Relaxed structures from a DFT study of these cases:
- an O vacancy with added N near the interface of SiO2 on Si0.5Ge0.5(001) strained to Si
- an O vacancy near the interface of SiO2 on Si0.5Ge0.5(001) strained to Si

They can include metastable forms and reference structures, such as a clean host or a free molecule. Learned potentials proposed many of the starting structures, and made any amorphous part.

A periodic cell (Ge44H6NO68Si89, charge -1), relaxed in r2SCAN:
208
Lattice="10.8886 0 0 0 10.8886 0 0.5626 0.159 30.5215" pbc="T T T"
O 2.877 8.169 0.121
O 8.39 2.678 0.241
Si 4.416 4.143 0.619
Si 1.703 7.095 0.57
Si 3.946 9.328 0.626
Si 1.338 1.242 0.687
Si 7.302 1.545 0.753
Si 9.45 3.796 0.84
Si 7.52 7.357 0.759
Si 9.161 9.106 0.752
Si 2.819 5.404 1.844
Ge 5.64 8.244 1.935
Ge 5.747 2.808 2.037
Si 8.329 5.508 2
Ge 0.166 8.243 1.961
Si 2.831 10.894 1.997
Si 8.308 10.835 2.11
Ge 0.129 2.645 2.153
Ge 4.247 1.404 3.347
Ge 4.224 6.775 3.29
Si 1.56 4.099 3.374
Ge 9.739 6.806 3.422
Si 1.516 9.572 3.426
Ge 9.651 1.283 3.55
Si 7.042 4.171 3.468
Si 6.906 9.57 3.473
Si 2.91 8.198 4.732
Si 2.93 2.798 4.769
Si 8.358 2.788 4.847
Ge 0.21 5.419 4.836
Ge 5.584 5.456 4.819
Si 8.341 8.217 4.783
Ge 5.569 0.035 4.858
Ge 0.184 10.839 4.926
Ge 1.601 1.424 6.204
Ge 7.002 1.418 6.237
Si 4.234 4.111 6.234
Si 9.708 4.095 6.244
Ge 1.603 6.843 6.203
Ge 7.008 6.848 6.201
Si 4.196 9.537 6.204
Si 9.65 9.51 6.263
Ge 0.224 2.788 7.647
Si 8.346 5.445 7.596
Si 2.913 5.462 7.631
Ge 0.193 8.204 7.637
Ge 5.627 8.246 7.613
Si 2.895 10.902 7.606
Si 8.337 10.898 7.634
Ge 5.638 2.804 7.653
Ge 4.243 1.386 9.016
Ge 9.709 1.385 9.03
Si 7.052 4.13 9.044
Ge 9.682 6.802 9.02
Ge 4.245 6.859 9.04
Si 1.56 9.592 9.018
Si 7.002 9.571 9.039
Si 1.6 4.13 9.053
Si 2.944 2.783 10.434
Si 8.418 2.801 10.439
Ge 0.193 5.446 10.445
Ge 5.656 5.464 10.428
Si 8.356 8.215 10.402
Si 2.913 8.3 10.42
Ge 5.626 10.911 10.444
Ge 11.077 10.889 10.467
Ge 1.616 1.398 11.849
Ge 7.066 1.404 11.807
Si 4.29 4.122 11.826
Ge 1.553 6.921 11.793
Ge 7.041 6.852 11.845
Si 9.663 9.532 11.831
Si 9.757 4.104 11.893
Si 4.228 9.621 11.874
Si 2.939 5.546 13.111
Ge 5.717 2.799 13.224
Si 8.394 5.462 13.24
Ge 5.633 8.269 13.211
Si 8.334 10.856 13.223
Ge 0.298 2.784 13.305
Ge 11.026 8.232 13.275
Si 2.917 10.952 13.339
Ge 9.739 1.293 14.587
Si 1.734 4.244 14.584
Ge 4.252 6.877 14.586
Ge 4.313 1.506 14.712
Si 7.099 4.139 14.651
Ge 9.656 6.819 14.727
Si 1.547 9.533 14.679
Si 6.968 9.564 14.669
Si 3.586 3.484 15.861
Si 8.44 2.715 15.978
Ge 5.456 5.289 15.959
Ge 11.177 5.455 16.027
Si 2.818 8.113 16.041
Si 8.2 8.159 16.109
Si 11.079 10.848 16.054
Ge 5.621 10.923 16.123
O 1.204 1.056 16.795
Si 10.156 3.698 17.237
Si 4.002 9.63 17.343
Si 7.289 1.208 17.365
Si 9.391 9.758 17.419
Si 1.775 6.538 17.515
Ge 6.692 6.947 17.664
O 8.354 10.952 17.852
Si 0.847 2.132 17.978
H 3.077 10.591 18.006
Si 3.261 3.907 18.092
N 2.792 5.47 18.216
H 9.637 4.201 18.523
O 0.878 7.387 18.599
O 6.729 1.948 18.704
O 2.191 2.755 18.654
O 4.748 3.693 18.771
O 9.759 9.026 18.844
Si 5.277 8.487 18.885
O 10.954 1.216 19.083
Si 6.156 3.281 19.415
O 7.34 4.404 19.401
O 9.407 6.413 19.403
Si 10.443 7.673 19.442
Si 7.837 5.955 19.596
O 5.948 9.712 19.798
O 4.65 7.473 20.026
Si 10.784 1.14 20.674
O 5.831 2.953 20.957
O 10.878 8.014 20.973
O 9.202 1.07 21.06
O 7.639 6.246 21.21
O 0.582 10.653 21.214
O 4.596 0.666 21.339
O 0.58 2.448 21.303
Si 5.585 10.278 21.279
O 3.211 2.848 21.596
Si 4.462 7.568 21.629
Si 4.674 2.217 21.802
Si 10.843 9.33 21.906
O 1.511 4.828 21.951
O 2.938 7.157 21.983
O 6.951 10.752 21.985
Si 1.723 3.212 22.132
O 4.829 9.084 22.086
Si 8.508 0.153 22.202
O 9.287 9.626 22.267
O 5.426 6.569 22.456
Si 6.933 6.031 22.651
Si 2.253 5.963 22.826
O 6.934 4.475 23.134
O 5.175 2.421 23.339
O 0.775 9.065 23.271
O 8.695 0.93 23.6
O 3.425 5.172 23.618
O 1.5 2.728 23.66
O 7.621 6.892 23.852
O 1.279 6.586 23.956
Si 6.168 3.438 24.122
H 1.976 3.171 24.368
Si 0.613 7.972 24.444
O 9.95 7.692 24.704
O 7.188 2.547 25.008
Si 8.073 1.194 25.051
Si 3.899 5.093 25.145
O 5.311 4.327 25.173
Si 8.52 7.163 25.167
O 7.173 10.789 25.474
O 2.733 4.202 25.843
O 4.039 6.562 25.795
O 1.276 8.514 25.802
O 8.701 5.771 25.998
O 9.318 1.428 26.059
O 7.907 8.311 26.15
O 5.403 8.835 26.224
H 2.766 10.514 26.253
Si 6.866 9.521 26.436
O 0.774 2.67 26.712
Si 4.521 7.645 26.899
Si 2.095 9.378 26.894
Si 2.058 3.546 27.15
Si 10.161 2.228 27.174
O 9.366 3.607 27.509
Si 8.988 5.188 27.481
O 3.213 8.365 27.534
O 3.171 2.602 27.843
O 5.343 4.149 27.914
O 6.934 10.12 27.95
O 5.401 6.828 27.999
O 1.082 9.952 28.023
O 1.674 4.755 28.14
O 10.231 6.033 28.133
O 5.444 1.45 28.234
O 7.636 5.392 28.34
O 10.351 1.185 28.406
Si 4.626 2.816 28.513
Si 6.046 5.459 28.586
Si 6.196 0.223 28.996
Si 0.604 5.553 29.045
Si 11.039 10.757 29.072
O 9.935 9.738 29.691
O 1.412 6.757 29.763
H 7.791 7.288 29.848
O 5.108 10.238 29.819
O 7.286 0.909 29.967
O 4.48 3.12 30.1
O 10.897 4.516 30.116
H 2.463 2.3 30.204
O 5.77 5.398 30.188
O 1.004 0.314 30.367

A periodic cell (Ge44H6NO68Si89, charge -1), relaxed in HSE06:
208
Lattice="10.8886 0 0 0 10.8886 0 0.5626 0.159 30.5215" pbc="T T T"
O 2.886 8.16 0.14
O 8.391 2.677 0.262
Si 4.423 4.151 0.627
Si 1.712 7.087 0.584
Si 3.951 9.318 0.644
Si 1.345 1.223 0.696
Si 7.304 1.543 0.761
Si 7.534 7.353 0.779
Si 9.171 9.106 0.761
Si 9.454 3.79 0.855
Si 2.832 5.407 1.86
Ge 5.649 8.236 1.948
Ge 5.747 2.804 2.044
Si 8.335 5.503 2.017
Ge 0.171 8.237 1.97
Si 2.828 10.876 2.013
Si 8.31 10.831 2.115
Ge 0.14 2.636 2.159
Ge 4.231 6.775 3.305
Ge 4.245 1.399 3.351
Si 1.57 4.095 3.379
Ge 9.745 6.803 3.431
Si 1.518 9.56 3.442
Si 7.044 4.166 3.476
Si 6.912 9.567 3.48
Ge 9.654 1.279 3.555
Si 2.915 8.194 4.743
Si 2.935 2.795 4.774
Si 8.362 2.785 4.85
Ge 0.218 5.413 4.84
Ge 5.588 5.451 4.827
Si 8.346 8.216 4.786
Ge 5.571 0.033 4.861
Ge 0.185 10.834 4.933
Ge 1.605 1.421 6.206
Ge 7.006 1.414 6.239
Si 4.236 4.107 6.239
Si 9.71 4.092 6.244
Ge 1.608 6.837 6.21
Ge 7.013 6.845 6.205
Si 4.199 9.536 6.208
Si 9.649 9.507 6.269
Ge 0.226 2.786 7.646
Si 8.351 5.441 7.595
Si 2.917 5.457 7.636
Ge 0.196 8.2 7.637
Ge 5.63 8.244 7.614
Si 2.899 10.899 7.606
Si 8.338 10.895 7.636
Ge 5.642 2.802 7.653
Ge 4.245 1.385 9.016
Ge 9.71 1.384 9.028
Si 7.058 4.128 9.041
Ge 9.683 6.8 9.02
Ge 4.247 6.859 9.042
Si 1.562 9.591 9.014
Si 7.004 9.57 9.039
Si 1.602 4.128 9.053
Si 2.945 2.782 10.431
Si 8.421 2.801 10.435
Ge 0.195 5.446 10.443
Ge 5.661 5.462 10.423
Si 8.356 8.214 10.399
Si 2.913 8.302 10.415
Ge 5.628 10.911 10.442
Ge 11.079 10.886 10.462
Ge 1.618 1.396 11.843
Ge 7.069 1.405 11.803
Si 4.291 4.122 11.819
Ge 1.553 6.925 11.788
Ge 7.041 6.851 11.841
Si 9.663 9.531 11.823
Si 9.757 4.103 11.887
Si 4.224 9.624 11.869
Si 2.945 5.549 13.097
Ge 5.718 2.801 13.217
Si 8.395 5.459 13.232
Ge 5.629 8.27 13.201
Si 8.336 10.852 13.214
Ge 0.3 2.784 13.295
Ge 11.024 8.236 13.271
Si 2.917 10.952 13.334
Ge 9.741 1.294 14.575
Si 7.096 4.142 14.642
Si 1.741 4.246 14.563
Ge 4.246 6.881 14.579
Ge 4.315 1.506 14.703
Ge 9.652 6.821 14.718
Si 1.545 9.54 14.675
Si 6.965 9.564 14.656
Si 3.592 3.491 15.838
Ge 5.452 5.295 15.949
Si 8.435 2.712 15.959
Ge 11.18 5.452 16.001
Si 2.811 8.116 16.033
Si 11.07 10.848 16.048
Si 8.182 8.153 16.095
Ge 5.619 10.918 16.112
O 1.184 1.041 16.815
Si 10.15 3.701 17.208
Si 7.288 1.206 17.35
Si 4 9.626 17.335
Si 9.379 9.75 17.39
Si 1.774 6.532 17.494
Ge 6.678 6.939 17.659
O 8.351 10.948 17.828
Si 0.835 2.143 17.972
H 3.077 10.59 17.992
Si 3.261 3.91 18.065
N 2.815 5.478 18.174
H 9.622 4.221 18.482
O 2.182 2.771 18.627
O 0.867 7.357 18.583
O 6.73 1.953 18.682
O 4.747 3.686 18.739
O 9.759 9.009 18.802
Si 5.266 8.484 18.886
O 10.934 1.264 19.096
Si 6.148 3.278 19.396
O 7.328 4.401 19.395
O 9.396 6.412 19.404
Si 10.437 7.667 19.42
Si 7.831 5.948 19.595
O 5.931 9.712 19.795
O 4.648 7.476 20.033
Si 10.773 1.165 20.683
O 5.807 2.947 20.933
O 10.88 8.032 20.939
O 9.197 1.094 21.082
O 7.635 6.234 21.207
O 0.57 10.671 21.198
O 4.587 0.664 21.338
O 0.573 2.462 21.325
Si 5.578 10.279 21.275
O 3.2 2.843 21.606
Si 4.468 7.573 21.635
Si 4.663 2.215 21.793
Si 10.835 9.341 21.876
O 1.514 4.831 21.978
O 2.949 7.153 21.989
O 6.947 10.755 21.969
O 4.827 9.09 22.087
Si 8.501 0.15 22.198
Si 1.72 3.215 22.152
O 9.278 9.625 22.228
O 5.442 6.589 22.465
Si 6.941 6.033 22.653
Si 2.255 5.974 22.84
O 6.922 4.48 23.134
O 0.759 9.076 23.243
O 5.176 2.421 23.323
O 8.69 0.888 23.614
O 3.424 5.189 23.637
O 1.502 2.725 23.676
O 7.65 6.881 23.85
O 1.28 6.613 23.955
Si 6.162 3.433 24.113
H 1.969 3.172 24.385
Si 0.614 8.002 24.431
O 9.959 7.721 24.72
O 7.187 2.541 24.984
Si 8.066 1.188 25.054
O 5.301 4.305 25.173
Si 3.899 5.084 25.158
Si 8.533 7.176 25.17
O 7.158 10.799 25.498
O 4.051 6.544 25.817
O 1.294 8.568 25.768
O 2.73 4.196 25.851
O 8.724 5.794 26.012
O 9.308 1.44 26.058
O 7.9 8.322 26.14
O 5.4 8.827 26.242
H 2.794 10.537 26.29
Si 6.857 9.523 26.447
O 0.774 2.663 26.719
Si 4.517 7.638 26.913
Si 2.102 9.394 26.894
Si 10.158 2.229 27.172
Si 2.052 3.544 27.156
O 9.374 3.614 27.507
Si 8.994 5.195 27.488
O 3.202 8.358 27.526
O 3.168 2.614 27.858
O 5.349 4.145 27.927
O 5.391 6.824 28.018
O 1.076 9.951 28.018
O 6.918 10.121 27.961
O 1.656 4.752 28.138
O 10.227 6.032 28.163
O 5.429 1.451 28.264
O 7.633 5.396 28.331
O 10.345 1.176 28.395
Si 4.62 2.823 28.529
Si 6.047 5.457 28.593
Si 6.19 0.225 29.013
Si 0.603 5.545 29.062
Si 11.038 10.755 29.068
O 9.944 9.738 29.702
O 1.426 6.735 29.784
O 5.114 10.239 29.847
H 7.809 7.271 29.871
O 7.283 0.912 29.977
O 4.466 3.142 30.109
O 10.9 4.512 30.135
H 2.509 2.271 30.23
O 5.785 5.394 30.196
O 1.004 0.323 30.355

A periodic cell (Ge44H6NO68Si89, charge -1), relaxed in HSE06:
208
Lattice="10.8886 0 0 0 10.8886 0 0.5626 0.159 30.5215" pbc="T T T"
O 2.874 8.142 0.152
O 8.377 2.659 0.271
Si 4.404 4.149 0.634
Si 1.703 7.069 0.603
Si 3.942 9.304 0.643
Si 1.324 1.214 0.712
Si 7.283 1.532 0.774
Si 7.514 7.338 0.779
Si 9.149 9.097 0.754
Si 9.447 3.77 0.859
Si 2.813 5.389 1.883
Si 8.315 5.482 2.013
Ge 0.143 8.216 1.972
Ge 5.629 8.214 1.955
Si 2.806 10.852 2.015
Ge 5.716 2.787 2.052
Si 8.281 10.809 2.123
Ge 0.116 2.615 2.179
Ge 4.213 6.755 3.322
Ge 4.214 1.373 3.363
Si 1.543 4.07 3.4
Ge 9.716 6.78 3.439
Si 1.492 9.534 3.444
Si 7.02 4.146 3.479
Si 6.885 9.542 3.492
Ge 9.624 1.251 3.565
Si 2.891 2.752 4.795
Ge 5.561 5.42 4.842
Si 2.88 8.163 4.753
Si 8.309 8.181 4.801
Si 8.323 2.753 4.857
Ge 0.179 5.382 4.856
Ge 0.147 10.794 4.938
Ge 5.533 10.887 4.875
Ge 1.552 1.37 6.231
Si 4.197 4.069 6.242
Ge 1.573 6.804 6.222
Ge 6.979 6.812 6.231
Si 4.156 9.499 6.224
Ge 6.966 1.384 6.252
Si 9.666 4.054 6.26
Si 9.612 9.471 6.28
Si 2.876 5.409 7.643
Si 8.306 5.393 7.623
Ge 0.15 8.157 7.648
Ge 5.577 8.201 7.638
Si 2.843 10.84 7.633
Si 8.292 10.854 7.645
Ge 0.161 2.731 7.669
Ge 5.588 2.761 7.663
Ge 4.184 1.344 9.021
Ge 9.653 6.75 9.038
Ge 9.635 1.336 9.069
Si 1.555 4.072 9.051
Si 6.99 4.085 9.065
Ge 4.204 6.795 9.065
Si 1.513 9.518 9.052
Si 6.952 9.538 9.052
Si 2.891 2.74 10.444
Si 8.299 8.159 10.391
Si 8.308 2.743 10.475
Ge 5.606 5.408 10.476
Ge 11.046 5.37 10.456
Si 2.852 8.196 10.455
Ge 11.028 10.836 10.482
Ge 5.558 10.876 10.45
Si 9.596 9.466 11.812
Ge 1.564 1.36 11.854
Ge 6.914 1.392 11.879
Si 4.222 4.061 11.871
Si 9.673 4.052 11.879
Ge 1.545 6.767 11.858
Ge 7.004 6.813 11.869
Si 4.169 9.557 11.854
Ge 10.953 8.107 13.211
Ge 5.57 8.226 13.209
Si 8.219 10.784 13.169
Ge 11.082 2.73 13.278
Si 2.919 5.402 13.265
Si 8.35 5.407 13.262
Si 2.871 10.885 13.308
Ge 5.558 2.777 13.376
Ge 9.61 1.227 14.492
Si 1.474 9.438 14.534
Si 1.6 4.082 14.677
Si 7.034 4.143 14.713
Ge 4.268 6.832 14.653
Si 6.904 9.531 14.67
Ge 4.152 1.391 14.829
Ge 9.636 6.755 14.754
Si 10.931 10.681 15.844
Si 8.382 2.655 15.934
Si 2.772 8.144 15.963
Ge 11.157 5.423 16.104
Ge 5.814 5.65 16.117
Si 8.239 8.201 16.064
Si 3.05 3.018 16.24
Ge 5.604 10.879 16.177
O 1.058 0.831 16.585
Si 10.098 3.608 17.191
Si 3.967 9.57 17.343
Si 9.414 9.719 17.335
Si 7.324 1.167 17.393
Si 4.227 4.622 17.428
Si 1.878 6.573 17.462
Si 0.805 1.987 17.687
O 2.308 2.592 17.69
Ge 6.926 7.145 17.766
O 8.415 10.919 17.843
N 3.123 5.679 18.013
H 3.074 10.536 18.039
H 9.647 3.982 18.543
O 5.114 3.877 18.589
O 1.054 7.315 18.667
O 9.903 8.972 18.711
O 6.912 1.97 18.751
Si 5.325 8.525 18.885
O 11.202 1.232 19.036
Si 6.392 3.364 19.384
Si 10.604 7.699 19.434
O 7.603 4.451 19.455
O 9.596 6.42 19.494
Si 8.021 6.016 19.654
O 5.91 9.843 19.716
O 4.808 7.525 20.085
Si 10.937 1.266 20.617
O 5.901 3.08 20.888
O 11.022 8.17 20.93
O 9.354 1.222 21.009
O 0.702 2.626 21.158
O 7.735 6.325 21.244
Si 5.646 10.415 21.206
O 0.708 10.806 21.244
O 4.65 0.793 21.293
O 3.294 2.999 21.514
Si 4.743 2.349 21.727
Si 4.6 7.689 21.675
O 7.052 10.914 21.803
O 1.612 4.989 21.908
Si 10.934 9.47 21.874
Si 1.812 3.37 22.047
O 3.073 7.297 22.032
Si 8.597 0.286 22.1
O 4.963 9.222 22.074
O 9.361 9.754 22.149
O 5.551 6.712 22.538
Si 7.042 6.123 22.69
Si 2.344 6.098 22.823
O 6.997 4.568 23.166
O 5.224 2.534 23.269
O 0.784 9.188 23.276
O 8.709 0.989 23.545
O 1.544 2.84 23.549
O 3.472 5.266 23.633
O 1.341 6.716 23.924
O 7.779 6.96 23.871
Si 6.207 3.508 24.106
H 2.001 3.249 24.288
Si 0.689 8.093 24.448
O 10.058 7.784 24.819
Si 8.088 1.224 25.002
O 7.2 2.573 24.972
O 5.333 4.357 25.174
Si 3.923 5.125 25.16
Si 8.619 7.233 25.219
O 7.2 10.815 25.443
O 2.749 4.218 25.825
O 4.055 6.572 25.849
O 1.424 8.654 25.755
O 9.33 1.456 26.012
O 8.763 5.833 26.039
O 7.96 8.372 26.175
O 5.448 8.832 26.221
Si 6.89 9.561 26.427
H 2.855 10.633 26.409
O 0.785 2.669 26.672
Si 4.559 7.665 26.926
Si 2.17 9.451 26.94
Si 10.174 2.232 27.139
Si 2.054 3.558 27.12
O 9.395 3.617 27.491
Si 9.003 5.195 27.504
O 3.269 8.41 27.564
O 3.157 2.627 27.838
O 5.332 4.157 27.93
O 6.917 10.175 27.933
O 5.43 6.84 28.026
O 1.091 9.939 28.048
O 1.637 4.753 28.109
O 10.215 6.031 28.213
O 5.402 1.46 28.28
O 7.633 5.364 28.338
O 10.356 1.17 28.357
Si 4.599 2.836 28.53
Si 6.05 5.457 28.603
Si 6.174 0.233 29.014
Si 0.605 5.522 29.076
Si 11.028 10.756 29.067
O 9.925 9.742 29.697
O 1.436 6.703 29.797
O 5.116 10.217 29.842
H 7.78 7.26 29.872
O 7.264 0.911 29.984
O 4.43 3.157 30.107
O 10.918 4.472 30.144
H 2.496 2.262 30.249
O 5.777 5.389 30.204
O 0.968 0.333 30.367

A periodic cell (Ge44H6NO68Si89, charge +1), relaxed in HSE06:
208
Lattice="10.8886 0 0 0 10.8886 0 0.5626 0.159 30.5215" pbc="T T T"
O 2.882 8.138 0.159
O 8.39 2.654 0.282
Si 4.411 4.145 0.619
Si 1.711 7.063 0.591
Si 3.955 9.296 0.633
Si 1.331 1.198 0.701
Si 9.154 9.088 0.741
Si 7.295 1.524 0.764
Si 7.526 7.322 0.773
Si 9.464 3.763 0.853
Si 2.825 5.385 1.881
Ge 5.644 8.202 1.95
Ge 5.723 2.78 2.042
Si 8.328 5.471 2.016
Ge 0.15 8.212 1.964
Si 2.817 10.841 2.013
Si 8.293 10.799 2.12
Ge 0.138 2.608 2.175
Ge 4.225 6.747 3.313
Ge 4.227 1.365 3.352
Si 1.559 4.063 3.393
Ge 9.732 6.773 3.431
Si 1.504 9.521 3.434
Si 7.029 4.131 3.471
Si 6.898 9.53 3.485
Ge 9.642 1.243 3.551
Si 2.907 2.74 4.793
Ge 5.576 5.409 4.84
Si 2.896 8.151 4.753
Si 8.325 8.17 4.8
Si 8.337 2.739 4.855
Ge 0.195 5.372 4.852
Ge 0.161 10.781 4.934
Ge 5.546 10.877 4.868
Ge 1.562 1.362 6.221
Ge 6.977 1.37 6.245
Si 9.676 4.05 6.248
Si 4.209 4.061 6.237
Ge 1.585 6.793 6.217
Ge 6.987 6.805 6.223
Si 4.166 9.496 6.216
Si 9.622 9.465 6.273
Si 2.89 5.393 7.647
Si 8.318 5.385 7.622
Ge 0.168 8.147 7.645
Ge 5.588 8.195 7.632
Si 2.854 10.833 7.632
Ge 0.17 2.722 7.663
Ge 5.608 2.746 7.666
Si 8.304 10.84 7.65
Ge 4.185 1.346 9.017
Si 1.553 4.065 9.046
Ge 9.653 6.755 9.028
Si 1.515 9.521 9.045
Si 6.951 9.533 9.049
Ge 9.639 1.34 9.06
Si 6.998 4.083 9.059
Ge 4.209 6.799 9.053
Si 2.895 2.733 10.448
Ge 11.046 5.367 10.449
Si 2.856 8.193 10.445
Si 8.304 8.157 10.394
Si 8.319 2.735 10.484
Ge 5.616 5.406 10.47
Ge 11.03 10.833 10.479
Ge 5.564 10.871 10.458
Ge 1.529 6.782 11.836
Si 9.586 9.482 11.81
Si 4.154 9.561 11.849
Ge 1.555 1.366 11.851
Ge 6.912 1.399 11.879
Si 4.222 4.071 11.857
Si 9.667 4.067 11.88
Ge 7.002 6.813 11.864
Si 2.91 5.418 13.234
Ge 10.945 8.114 13.203
Ge 5.582 8.237 13.203
Si 8.218 10.793 13.183
Ge 11.081 2.728 13.286
Si 8.343 5.405 13.276
Si 2.856 10.878 13.306
Ge 5.555 2.784 13.367
Ge 9.586 1.261 14.506
Si 1.441 9.454 14.538
Ge 4.23 6.859 14.629
Si 1.585 4.133 14.656
Si 7.019 4.138 14.724
Ge 9.617 6.78 14.745
Si 6.892 9.543 14.681
Ge 4.154 1.392 14.808
Si 10.905 10.702 15.855
Si 8.371 2.671 15.972
Si 2.769 8.173 15.957
Ge 11.117 5.422 16.094
Ge 5.82 5.721 16.067
Si 8.212 8.192 16.072
Si 3.026 3.011 16.184
Ge 5.589 10.89 16.186
O 1.05 0.842 16.585
Si 10.105 3.611 17.226
Si 7.299 1.176 17.416
Si 4.212 4.634 17.425
Si 1.821 6.606 17.439
Si 3.952 9.589 17.358
Si 9.389 9.723 17.366
Si 0.824 1.99 17.707
O 2.333 2.607 17.653
Ge 6.916 7.14 17.81
O 8.386 10.922 17.85
N 3.05 5.646 17.93
H 3.047 10.549 18.043
O 5.151 3.93 18.539
H 9.675 4.009 18.577
O 1.038 7.343 18.657
O 9.889 8.985 18.729
O 6.877 1.976 18.765
Si 5.304 8.544 18.907
O 11.237 1.235 19.049
Si 6.386 3.38 19.399
O 7.611 4.448 19.455
O 9.595 6.433 19.489
Si 10.599 7.717 19.462
Si 8.035 6.004 19.694
O 5.905 9.854 19.709
O 4.769 7.527 20.072
Si 10.945 1.267 20.638
O 5.846 3.125 20.878
O 11.034 8.182 20.942
O 9.357 1.208 20.996
O 0.687 2.641 21.162
Si 5.649 10.422 21.213
O 4.662 0.805 21.278
O 7.747 6.319 21.265
O 0.723 10.81 21.257
O 3.269 2.986 21.526
Si 4.723 2.355 21.741
Si 4.582 7.688 21.678
O 7.064 10.902 21.791
O 1.608 4.995 21.91
Si 10.95 9.478 21.904
O 3.059 7.297 22.03
Si 8.605 0.285 22.109
Si 1.794 3.377 22.068
O 4.957 9.221 22.058
O 9.376 9.757 22.164
O 5.546 6.704 22.508
Si 7.031 6.116 22.711
Si 2.339 6.097 22.837
O 6.989 4.559 23.164
O 5.229 2.527 23.269
O 0.807 9.188 23.294
O 8.706 1.005 23.541
O 1.519 2.848 23.564
O 3.477 5.266 23.63
O 1.343 6.712 23.939
O 7.746 6.959 23.891
Si 6.206 3.501 24.119
H 1.961 3.255 24.313
Si 0.684 8.086 24.464
O 10.041 7.783 24.783
Si 8.091 1.221 25.007
O 7.198 2.568 24.982
O 5.329 4.354 25.177
Si 3.919 5.123 25.163
Si 8.615 7.23 25.225
O 7.206 10.806 25.434
O 2.743 4.212 25.817
O 1.392 8.632 25.79
O 4.053 6.569 25.851
O 9.332 1.448 26.018
O 8.775 5.829 26.039
O 7.969 8.368 26.187
O 5.455 8.826 26.215
Si 6.896 9.556 26.423
H 2.843 10.621 26.383
O 0.786 2.661 26.674
Si 4.562 7.665 26.924
Si 2.169 9.446 26.944
Si 10.175 2.227 27.142
Si 2.055 3.551 27.116
O 9.398 3.612 27.499
Si 9.008 5.19 27.504
O 3.277 8.413 27.566
O 3.16 2.622 27.835
O 5.334 4.156 27.932
O 6.922 10.174 27.929
O 5.431 6.84 28.028
O 1.643 4.748 28.107
O 1.113 9.947 28.071
O 10.216 6.025 28.223
O 5.409 1.461 28.288
O 7.637 5.364 28.339
O 10.358 1.169 28.368
Si 4.6 2.835 28.524
Si 6.054 5.458 28.596
Si 6.183 0.23 29.006
Si 0.612 5.517 29.069
Si 11.028 10.754 29.069
O 9.924 9.73 29.692
O 1.445 6.698 29.796
O 5.131 10.214 29.846
H 7.795 7.231 29.869
O 7.276 0.901 29.985
O 4.424 3.155 30.107
H 2.507 2.227 30.227
O 10.939 4.47 30.153
O 5.784 5.388 30.204
O 0.94 0.321 30.397
